Relaxed crystal structures

Ca2Pd2CuGe3 (Amm2), relaxed in r2SCAN:
{"group": "Amm2", "cell": {"a": 4.227, "b": 4.265, "c": 17.173}, "sites": [["Ca", "2a", 0, 0, 0], ["Ca", "2b", 0.5, 0, 0.2063], ["Pd", "2a", 0, 0, 0.3519], ["Pd", "2b", 0.5, 0, 0.8516], ["Cu", "2a", 0, 0, 0.6343], ["Ge", "2a", 0, 0, 0.772], ["Ge", "2b", 0.5, 0, 0.4302], ["Ge", "2b", 0.5, 0, 0.5742]]}

CaCuGa3 (I4mm), relaxed in r2SCAN:
{"group": "I4mm", "cell": {"a": 4.126, "c": 10.753}, "sites": [["Ca", "2a", 0, 0, 0], ["Cu", "2a", 0, 0, 0.6173], ["Ga", "2a", 0, 0, 0.3949], ["Ga", "4b", 0, 0.5, 0.2431]]}

CaCuPb3 (Pm-3m), relaxed in r2SCAN:
{"group": "Pm-3m", "cell": {"a": 5.281}, "sites": [["Ca", "1a", 0, 0, 0], ["Cu", "1b", 0.5, 0.5, 0.5], ["Pb", "3c", 0, 0.5, 0.5]]}

Li6CaCu (P4/mmm), relaxed in r2SCAN:
{"group": "P4/mmm", "cell": {"a": 3.435, "c": 14.222}, "sites": [["Ca", "1a", 0, 0, 0], ["Li", "2h", 0.5, 0.5, 0.176], ["Li", "2g", 0, 0, 0.3033], ["Li", "2h", 0.5, 0.5, 0.4132], ["Cu", "1b", 0, 0, 0.5]]}

Li7CaCu (P4mm), relaxed in r2SCAN:
{"group": "P4mm", "cell": {"a": 4.212, "c": 10.828}, "sites": [["Ca", "1a", 0, 0, 0], ["Cu", "1b", 0.5, 0.5, 0.0963], ["Li", "2c", 0.5, 0, 0.2461], ["Li", "1a", 0, 0, 0.4565], ["Li", "1b", 0.5, 0.5, 0.456], ["Li", "2c", 0.5, 0, 0.6696], ["Li", "1b", 0.5, 0.5, 0.8609]]}

Li6CaMg2Cu (R-3m), relaxed in r2SCAN:
{"group": "R-3m", "cell": {"a": 4.617, "c": 34.651}, "sites": [["Ca", "3a", 0, 0, 0], ["Li", "6c", 0, 0, 0.7227], ["Li", "6c", 0, 0, 0.4212], ["Li", "6c", 0, 0, 0.1078], ["Mg", "6c", 0, 0, 0.8101], ["Cu", "3b", 0, 0, 0.5]]}

CaY5Cu2Zn2 (P4/mmm), relaxed in r2SCAN:
{"group": "P4/mmm", "cell": {"a": 3.535, "c": 19.796}, "sites": [["Ca", "1a", 0, 0, 0], ["Y", "2h", 0.5, 0.5, 0.1499], ["Zn", "2g", 0, 0, 0.2366], ["Y", "2h", 0.5, 0.5, 0.328], ["Cu", "2g", 0, 0, 0.4123], ["Y", "1d", 0.5, 0.5, 0.5]]}

Ca3Y5Cu2Zn2 (P4/mmm), relaxed in r2SCAN:
{"group": "P4/mmm", "cell": {"a": 3.577, "c": 25.691}, "sites": [["Ca", "1c", 0.5, 0.5, 0], ["Ca", "2g", 0, 0, 0.1199], ["Y", "2h", 0.5, 0.5, 0.2334], ["Zn", "2g", 0, 0, 0.2992], ["Y", "2h", 0.5, 0.5, 0.3689], ["Cu", "2g", 0, 0, 0.4332], ["Y", "1d", 0.5, 0.5, 0.5]]}

Ca3Y5Cu2Zn2 (Pm), relaxed in r2SCAN:
{"group": "Pm", "cell": {"a": 7.231, "b": 5.01, "c": 8.783, "beta": 88.94}, "sites": [["Cu", "1a", 0.25, 0, 0.1], ["Zn", "1b", 0.2333, 0.5, 0.6198], ["Cu", "1b", 0.7433, 0.5, 0.9166], ["Zn", "1a", 0.7486, 0, 0.4109], ["Y", "1a", 0.1432, 0, 0.4275], ["Y", "1b", 0.3558, 0.5, 0.9348], ["Y", "1b", 0.8419, 0.5, 0.601], ["Y", "1a", 0.6351, 0, 0.0911], ["Y", "1a", 0.0151, 0, 0.8398], ["Ca", "1b", 0.4756, 0.5, 0.3347], ["Ca", "1b", 0.9726, 0.5, 0.1875], ["Ca", "1a", 0.5122, 0, 0.6955]]}
